Relaxed structures: amorphous Ge28Sb22S50

A learned potential made each cell by melting and quenching, and DFT then relaxed it at 0 K.

A cell of the glass, with its volume free (28 Ge, 50 S and 22 Sb atoms), relaxed in r2SCAN+rVV10:
100
Lattice="13.8172 0 0 0 13.8172 0 0 0 13.8172" pbc="T T T"
S 9.5 0.556 0.035
S 4.411 9.605 0.141
Ge 2.238 10.29 0.079
Sb 11.692 11.171 0.192
S 0.474 3.939 0.274
Ge 2.144 2.365 0.354
S 10.568 3.816 0.407
Ge 7.392 0.476 0.678
Ge 5.876 3.991 0.848
Sb 9.205 9.885 0.868
Ge 8.704 5.529 1.095
Ge 10.393 7.466 1.067
S 1.06 8.662 1.06
Sb 1.537 12.71 1.122
Sb 4.21 7.31 1.155
Ge 12.519 3.14 1.4
S 12.656 0.947 1.592
S 6.728 7.511 1.603
Ge 10.691 13.477 1.818
S 7.239 12.404 1.868
S 3.923 13.016 1.889
S 6.52 2.04 1.984
Sb 13.376 10.166 2.401
S 4.341 4.403 2.579
Ge 3.207 2.415 2.652
S 1.132 6.033 2.924
Ge 3.398 10.764 3.235
S 12.061 4.233 3.346
Sb 11.527 8.198 3.409
S 8.774 5.341 3.516
S 3.915 8.23 3.511
Ge 7.322 6.978 3.72
Sb 9.578 10.435 3.729
Ge 4.479 0.52 3.802
S 9.691 0.755 3.772
S 1.242 2.33 3.775
Ge 0.345 4.294 4.101
Sb 7.629 12.974 4.234
Ge 2.416 6.906 4.495
S 5.32 11.23 4.463
S 12.596 12.367 4.476
S 7.985 8.82 4.806
S 5.83 6.304 5.237
Ge 11.154 0.023 5.403
Sb 6.295 3.907 5.387
Ge 1.806 10.599 5.414
S 2.681 13.625 5.368
S 1.251 8.316 5.824
Ge 12.616 7.743 5.853
S 12.266 1.823 6.061
S 3.997 3.356 6.192
Sb 5.276 9.496 6.189
S 0.614 4.652 6.33
Ge 2.821 5.239 6.275
Ge 13.425 11.444 6.475
S 9.936 12.807 6.93
S 12.082 9.612 6.973
Sb 11.256 5.577 7.053
Ge 3.669 12.988 7.222
S 8.812 2.49 7.428
S 3.297 10.706 7.387
S 5.845 13.533 7.507
Sb 8.753 6.838 7.691
S 7.073 10.159 7.748
Ge 7.542 4.394 7.76
Sb 0.344 0.005 8.073
Sb 11.459 2.441 8.376
Ge 3.201 6.264 8.518
S 5.258 7.155 8.65
Ge 6.396 11.878 8.952
S 2.649 13.669 9.049
Ge 10.423 13.804 8.976
S 1.787 7.897 9.091
S 0.033 2.099 9.595
Sb 12.381 6.574 9.587
Sb 7.955 1.66 9.659
S 6.615 3.783 9.685
S 3.038 4.436 9.81
Sb 12.547 12.404 10.039
Ge 9.824 7.082 10.157
S 8.16 12.112 10.288
S 4.806 11.544 10.503
Sb 5.363 8.276 10.857
S 10.024 2.214 11.034
S 12.576 4.655 11.095
Ge 2.667 8.306 11.105
S 9.778 9.117 11.153
Sb 13.095 0.935 11.685
S 8.952 5.672 11.715
S 1.691 10.22 11.682
Ge 3.548 5.199 11.826
Ge 10.574 4.194 11.942
Sb 12.139 9.068 11.934
S 5.506 6.209 12.234
Sb 6.61 11.787 12.205
Sb 2.01 0.283 12.469
S 1.989 6.648 12.522
S 6.132 0.346 12.634
S 3.917 3.289 12.945
S 12.016 7.102 13.397

A cell of the glass, with its volume free (28 Ge, 50 S and 22 Sb atoms), relaxed in r2SCAN+rVV10:
100
Lattice="13.7663 0 0 0 13.7663 0 0 0 13.7663" pbc="T T T"
Sb 6.033 3.511 0.111
Ge 4.084 5.37 0.103
S 5.486 7.133 0.392
Ge 0.548 7.737 0.374
Sb 3.787 9.606 0.468
Sb 7.62 5.897 0.766
S 11.471 11.355 0.791
Ge 13.152 0.876 0.999
S 12.048 7.955 1.12
S 6.304 10.026 1.37
Sb 2.8 12.164 1.433
S 1.5 1.642 1.628
S 10.097 4.053 1.741
Ge 12.501 3.978 2.046
Sb 2.261 4.975 2.06
S 4.865 13.318 2.113
S 1.536 7.375 2.35
Sb 12.729 10.112 2.549
S 8.302 12.514 2.578
S 7.102 2.226 2.784
Ge 6.263 11.712 2.826
S 9.012 9.031 2.897
S 12.28 1.831 3.119
S 7.274 5.9 3.275
Ge 8.721 0.639 3.827
Ge 0.783 1.527 3.836
S 4.055 4.928 3.862
Ge 9.384 7.02 3.925
Ge 8.254 3.849 4.066
Sb 4.896 8.536 4.084
Ge 2.16 11.5 4.065
S 13.739 12.409 4.217
Sb 10.4 10.464 4.271
Ge 5.488 1.753 4.532
S 5.774 10.761 4.798
S 0.809 4.564 4.886
Sb 2.238 9 5.159
S 3.151 13.122 5.274
S 7.07 0.135 5.622
S 12.505 7.036 5.567
Ge 2.89 4.482 5.733
S 6.544 3.556 5.921
Sb 10.951 5.012 5.874
S 8.335 7.806 6.052
Ge 11.471 8.924 6.219
S 9.95 2.308 6.261
Sb 5.799 6.905 6.404
Ge 13.344 12.256 6.544
S 13.319 1.722 6.592
S 3.088 2.439 6.627
Ge 13.262 3.955 6.623
S 13.329 10.028 6.938
S 11.194 12.809 6.935
Sb 7.738 1.913 7.315
S 3.43 5.89 7.382
Ge 11.402 1.208 7.6
Ge 0.949 6.939 7.599
Sb 3.711 12.617 7.609
Sb 3.181 9.824 7.745
Sb 7.581 10.595 7.744
Ge 9.849 7.849 7.783
Ge 5.613 8.829 8.258
S 0.282 4.791 8.511
Ge 1.178 12.949 8.483
Sb 10.598 5.419 8.746
S 8.227 4.6 8.804
Sb 2.899 3.049 9.043
S 4.96 1.605 9.227
S 8.851 9.103 9.361
S 1.038 1.297 9.478
S 6.845 12.054 9.562
Sb 9.094 13.375 9.56
S 11.127 1.61 9.695
S 0.319 7.776 9.696
Ge 11.299 10.536 9.837
S 0.194 11.752 10.079
Sb 1.797 9.563 10.4
S 3.509 7.432 10.777
Sb 5.931 7.915 10.844
Ge 8.063 3.726 10.889
S 3.166 12.838 11.224
Ge 4.503 0.849 11.272
S 10.163 12 11.268
Ge 8.177 1.284 11.404
S 6.071 4.451 11.533
S 12.022 9.072 11.523
Ge 2.668 5.411 11.735
Ge 1.39 0.542 11.819
Sb 5.265 10.556 11.759
S 9.755 4.712 12.012
S 3.087 2.223 12.275
S 6.346 0.396 12.428
S 0.604 5.958 12.868
S 8.869 8.905 13.077
S 9.503 1.145 13.23
S 1.172 9.701 13.342
Sb 7.722 11.072 13.27
Ge 11.014 9.471 13.421
S 12.635 3.012 13.533
Ge 10.391 3.158 13.495

A cell of the glass, with its volume free (28 Ge, 50 S and 22 Sb atoms), relaxed in r2SCAN+rVV10:
100
Lattice="13.7298 0 0 0 13.7298 0 0 0 13.7298" pbc="T T T"
S 9.935 11.399 0.086
S 8.143 0.721 0.381
Ge 1.306 1.587 0.663
S 9.662 3.365 1.113
Sb 1.66 5.682 1.207
Ge 4.55 2.274 1.544
S 13.431 0.312 1.608
Ge 8.975 12.738 1.626
Sb 0.932 8.367 1.949
Sb 1.103 12.062 1.886
Sb 3.78 9.521 2.034
S 5.041 0.132 2.078
S 10.978 6.801 2.144
S 6.2 3.608 2.172
S 3.86 5.725 2.241
Ge 8.078 2.184 2.523
S 2.469 2.39 2.456
Ge 10.592 4.62 2.654
S 7.511 7.309 2.759
S 12.611 3.77 2.968
Ge 7.817 11.007 2.965
S 10.42 13.643 2.998
Ge 6.197 9.059 3.345
S 9.916 10.114 3.318
Ge 3.144 13.184 3.306
Ge 9.526 7.926 3.438
S 3.861 11.105 3.98
S 0.011 11.297 3.956
Ge 0.292 7.37 4.349
S 9.194 4.436 4.37
Ge 3.5 5.119 4.477
S 7.209 12.554 4.574
Ge 13.062 5.054 4.783
Sb 12.833 13.422 4.884
Ge 9.154 0.355 5.083
Ge 5.363 3.301 5.248
S 5.738 5.699 5.196
Sb 2.775 7.789 5.288
S 10.096 7.631 5.625
S 6.391 9.05 5.632
Sb 3.238 0.578 5.779
S 0.85 3.742 5.826
Sb 12.364 8.815 5.923
Sb 10.714 4.987 6.249
Ge 6.325 11.21 6.219
Sb 10.687 12.134 6.338
S 11.228 2.304 6.395
Ge 4.127 12.072 6.987
Ge 13.418 2.32 7.103
Sb 2.12 10.243 7.112
Sb 0.785 13.59 7.206
S 12.989 6.925 7.388
S 7.787 1.172 7.55
S 4.548 3.553 7.549
Ge 5.189 5.845 7.488
S 2.762 6.499 7.464
S 7.813 11.299 7.898
S 11.08 13.227 8.527
Ge 10.114 1.605 8.587
S 7.941 4.717 8.63
Ge 7.033 13.205 8.782
S 4.805 13.205 8.907
S 13.059 3.112 9.218
Sb 2.533 8.355 9.236
S 9.651 7.51 9.34
Ge 13.593 7.881 9.348
Sb 6.296 3.097 9.436
Ge 11.461 5.06 9.457
S 12.35 9.788 9.508
S 2.556 1.748 10.023
Sb 5.407 7.27 10.234
S 5.733 10.063 10.317
Ge 7.994 6.284 10.399
S 1.766 11.94 10.371
Sb 1.394 3.901 10.452
S 4.704 4.768 10.568
Ge 10.646 8.967 10.707
S 9.241 10.77 10.678
S 13.002 6.28 10.802
S 7.848 13.673 10.835
Ge 1.539 0.232 11.301
S 10.709 3.773 11.304
S 13.142 0.78 11.714
Sb 3.874 11.364 11.664
Ge 10.539 12.51 11.761
Ge 7.359 10.053 11.891
S 7.429 3.465 12.29
S 2.799 9.408 12.488
Sb 9.188 5.186 12.572
Sb 13.46 3.007 12.742
S 2.533 6.165 12.7
Sb 6.174 13.655 12.713
Ge 5.521 4.667 12.839
S 7.786 8.211 12.849
S 11.452 8.569 12.752
S 4.256 2.745 13.111
Sb 4.611 7.518 13.086
Sb 12.301 10.812 13.195
S 2.592 0.022 13.305
S 6.529 11.332 13.549

A cell of the glass, with its volume free (28 Ge, 50 S and 22 Sb atoms), relaxed in r2SCAN+rVV10:
100
Lattice="13.6971 0 0 0 13.6971 0 0 0 13.6971" pbc="T T T"
S 3.936 6.984 0.113
S 12.811 9.284 0.106
S 8.695 3.069 0.168
Ge 6.003 11.263 0.164
S 2.541 10.773 0.276
S 9.649 8.84 0.632
S 13.059 12.587 0.902
Sb 0.415 2.849 1.01
Ge 1.855 6.95 1.096
Ge 1.089 9.289 1.084
Sb 4.285 4.408 1.219
S 6.247 9.348 1.324
Ge 6.245 0.977 1.409
S 5.116 12.694 1.615
Sb 9.831 1.58 1.85
Sb 10.83 5.472 1.92
Ge 8.269 9.774 2.243
S 4.236 2.031 2.307
Ge 11.864 9.568 2.294
Ge 0.035 0.478 2.359
S 12.242 3.569 2.473
Sb 6.541 5.66 2.538
Sb 9.496 12.177 2.561
S 12.422 7.162 2.917
S 3.485 8.8 2.953
Sb 2.126 5.059 3.067
S 0.5 10.12 3.082
S 1.878 13.421 3.57
S 8.664 8.077 3.67
S 12.013 0.167 3.812
Ge 4.847 7.28 3.858
Sb 8.768 2.17 4.539
Ge 4.643 2.278 4.537
Ge 1.691 8.577 4.565
S 5.87 0.347 4.682
Sb 4.915 10.945 4.803
S 8.713 11.953 4.889
Sb 6.6 4.196 5.035
S 3.405 5.949 4.99
Ge 2.246 1.386 5.182
S 0.438 2.681 5.286
Sb 11.473 7.094 5.275
S 10.7 3.403 5.496
S 5.649 8.615 5.545
S 11.823 9.515 5.489
Ge 1.044 12.164 5.639
Ge 12.044 1.494 5.722
Ge 8.115 8.879 5.83
S 2.691 10.401 5.816
S 13.574 6.058 5.999
Ge 9.987 13.375 6.141
S 8.246 6.587 6.612
S 2.61 13.546 6.733
Ge 6.298 0.043 6.871
S 5.655 11.616 7.099
S 8.343 0.48 7.621
S 12.775 0.587 7.734
Ge 12.063 9.731 7.804
Ge 11.63 12.312 7.809
S 0.738 9.266 7.944
Sb 12.949 4.762 8.006
S 5.103 1.582 8.067
S 5.484 5.12 8.413
S 8.915 10.483 8.54
Ge 7.199 6.602 8.601
Sb 10.962 6.894 8.6
S 5.85 8.453 8.862
Ge 6.411 3.152 9.115
S 1.175 5.697 9.229
Sb 9.093 3.259 9.4
Ge 0.597 7.794 9.599
Sb 1.877 0.825 9.794
Ge 7.153 10.029 9.783
Sb 2.831 10.442 9.894
Sb 9.833 12.38 9.882
S 6.245 12.003 10.255
Sb 8.962 5.904 10.518
S 12.258 7.872 10.459
Sb 0.525 12.095 10.594
S 0.437 2.556 10.715
S 1.944 8.551 11.235
Ge 5.367 3.332 11.347
S 3.262 4.053 11.341
Sb 4.272 6.315 11.379
S 10.933 10.861 11.543
S 7.626 8.933 11.669
Ge 3.693 0.179 11.827
S 11.552 4.298 11.778
Ge 4.585 11.483 11.759
Sb 8.897 1.567 11.894
S 11.229 0.773 12.154
S 6.367 5.15 12.23
Ge 12.682 2.471 12.421
S 5.542 1.403 12.565
Ge 9.151 10.236 12.654
Sb 11.94 6.417 13.055
Ge 1.118 12.38 13.222
S 0.62 5.739 13.263
S 8.115 12.079 13.439
S 2.344 0.515 13.626

A cell of the glass, with its volume free (28 Ge, 50 S and 22 Sb atoms), relaxed in r2SCAN+rVV10:
100
Lattice="13.8613 0 0 0 13.8613 0 0 0 13.8613" pbc="T T T"
S 5.718 8.592 0.091
S 9.644 11.582 0.108
Sb 2.464 1.415 0.69
S 2.068 7.484 0.715
Ge 4.492 6.75 0.762
S 12.552 2.448 0.869
S 3.429 3.707 0.942
Sb 7.371 12.086 0.918
Ge 1.166 11.63 1.114
Ge 13.148 10.01 1.208
Ge 7.587 1.039 1.572
S 7.415 4.677 1.587
S 4.387 0.258 1.657
Ge 13.165 0.476 1.686
Ge 6.605 9.467 1.935
Ge 11.091 11.308 1.856
S 10.958 5.121 2.167
Sb 8.782 7.967 2.63
S 9.429 1.7 2.691
Ge 12.535 3.668 2.776
Ge 9.17 3.925 2.819
S 2.982 9.8 2.825
S 1.171 1.022 2.852
S 13.159 8.492 2.857
S 11.66 13.22 2.89
Sb 5.488 2.044 2.95
S 4.46 6.798 3.14
Ge 1.889 7.648 3.113
S 0.575 4.728 3.185
Sb 2.29 12.213 3.451
Ge 9.781 10.186 3.714
Sb 5.074 8.955 4.163
S 8.044 11.55 4.24
S 11.996 2.438 4.568
S 7.542 7.678 4.723
S 5.809 0.476 4.756
S 8.936 4.469 4.927
Ge 6.769 5.325 4.881
Ge 13.514 5.894 5.049
Ge 0.343 11.418 5.135
Ge 13.172 9.058 5.217
S 11.006 10.174 5.621
S 12.949 13.254 5.605
Ge 7.247 1.66 6.184
Ge 13.074 3.669 6.178
S 5.162 11.456 6.227
S 3.512 4.832 6.311
S 2.391 8.306 6.303
Ge 7.395 11.374 6.422
Ge 1.678 6.112 6.533
S 10.324 6.935 6.887
S 1.72 11.636 6.973
S 0.844 2.25 7.093
S 8.146 13.4 7.198
S 6.845 5.74 7.288
Ge 5.66 7.902 7.309
S 11.217 1.121 7.812
Ge 10.614 9.055 7.764
S 5.532 2.054 7.905
Sb 13.492 13.651 7.91
Ge 1.862 9.629 8.064
Ge 11.691 3.308 8.251
S 13.504 9.058 8.32
Sb 7.873 9.517 8.311
Sb 4.377 12.691 8.272
S 9.521 3.872 8.443
Sb 4.76 4.908 8.46
S 0.744 5.804 8.581
Ge 9.91 6.027 8.842
S 11.445 12.019 8.879
Sb 1.515 3.547 9.198
S 4.546 7.269 9.186
Ge 6.941 13.181 9.168
Sb 6.91 1.856 9.933
Sb 3.826 10.34 9.951
Sb 10.722 0.147 10.088
S 8.335 6.918 10.141
S 11.657 6.292 10.239
Sb 13.324 10.528 10.298
Sb 8.351 11.397 10.528
S 3.036 0.426 10.723
Sb 12.834 3.33 10.705
S 12.931 0.827 10.942
Sb 2.063 12.111 11.464
S 1.02 9.018 11.727
S 11.473 9.665 11.676
S 2.531 5.385 11.78
Sb 5.153 0.774 12.007
Sb 10.015 6.708 12.03
S 6.04 4.883 12.246
Sb 6 11.717 12.165
Ge 3.993 3.627 12.423
S 9.721 4.275 12.425
Ge 13.098 8.715 12.983
S 7.866 1.68 13.258
Ge 7.72 3.941 13.324
S 12.698 6.566 13.401
S 3.031 11.534 13.66
Sb 1.094 5.318 13.814
S 13.758 13.131 13.787

A cell of the glass, with its volume free (28 Ge, 50 S and 22 Sb atoms), relaxed in r2SCAN+rVV10:
100
Lattice="13.912 0 0 0 13.912 0 0 0 13.912" pbc="T T T"
S 12.854 9.971 0.02
Sb 7.302 3.744 0.075
S 1.744 4.901 0.094
S 4.801 6.137 0.171
S 12.266 3.181 0.327
S 1.98 8.296 0.351
S 9.385 8.408 0.356
Sb 0.756 2.696 0.61
S 1.559 12.079 0.948
S 6.417 12.97 0.957
Ge 0.774 9.991 1.253
Ge 4.138 8.137 1.377
Ge 9.797 0.136 1.457
S 9.606 5.04 1.627
S 12.889 6.531 1.767
Ge 8.34 11.93 1.768
S 11.869 13.14 1.776
Ge 1.126 5.921 1.969
S 3.27 0.699 2.293
Sb 11.848 4.289 2.484
Sb 9.467 7.302 2.582
Ge 2.484 12.604 2.904
S 9.983 1.723 3.108
S 2.808 6.957 3.144
S 0.75 4.118 3.323
S 0.23 9.404 3.32
S 5.737 2.946 3.419
S 3.88 10.926 3.433
Sb 6.732 6.675 3.624
Ge 11.702 0.377 3.658
S 7.902 12.492 4.005
S 13.572 1.423 4.117
Ge 3.888 1.814 4.133
S 10.756 10.002 4.169
S 1.133 12.53 4.667
Ge 2.457 3.74 4.77
Sb 1.972 10.209 4.864
S 7.023 8.696 4.994
Ge 3.657 5.906 5.141
S 11.705 6.778 5.077
Ge 9.651 11.729 5.094
S 7.954 5.205 5.225
Ge 6.649 3.428 5.409
S 4.321 0.23 5.601
S 11.223 13.255 5.572
S 11.355 3.418 5.95
Ge 11.431 8.816 5.978
S 7.787 1.744 6.319
Ge 13.045 1.776 6.393
S 1.3 3.111 6.677
Ge 12.069 5.316 6.749
S 2.049 6.664 6.66
Sb 5.381 8.531 6.836
S 5.012 3.573 6.968
S 13.334 9.332 7.046
Sb 5.629 11.39 7.107
S 8.957 11.277 7.191
Ge 0.559 5.179 7.334
Sb 5.647 1.195 7.46
Sb 9.377 8.887 7.606
Sb 2.817 11.839 7.862
S 12.701 12.592 8.354
S 10.928 5.987 8.571
Sb 7.111 7.557 9.018
Sb 2.475 9.264 8.999
Ge 12.746 10.448 8.968
S 9.218 0.165 9.444
S 2.751 1.184 9.439
Sb 7.948 3.953 9.52
S 11.811 2.597 9.64
S 0.619 5.193 9.584
Sb 6.306 11.448 9.84
Ge 10.478 9.884 9.903
Sb 13.539 0.072 10.197
Ge 9.732 2.13 10.439
S 6.461 2.178 10.354
Sb 12.238 4.933 10.416
Sb 3.37 12.923 10.481
S 5.013 7.372 10.625
Ge 4.483 9.665 10.655
Ge 0.57 9.995 10.68
Ge 10.29 12.457 10.71
Ge 7.985 9.597 10.771
S 3.732 4.33 11.13
Ge 2.696 2.372 11.348
S 11.348 8.233 11.309
S 1.061 12.173 11.382
S 11.88 13.499 11.93
S 0.594 2.368 12.01
Sb 8.25 5.534 12.002
Ge 5.399 3.147 12.13
Ge 13.582 8.311 12.471
Ge 6.151 7.119 12.64
S 9.033 11.925 12.566
Sb 7.148 13.541 12.6
S 4.404 10.255 12.797
S 4.055 1.466 12.884
Sb 9.173 1.695 13.12
Ge 10.636 6.781 13.18
Sb 6.785 9.583 13.344
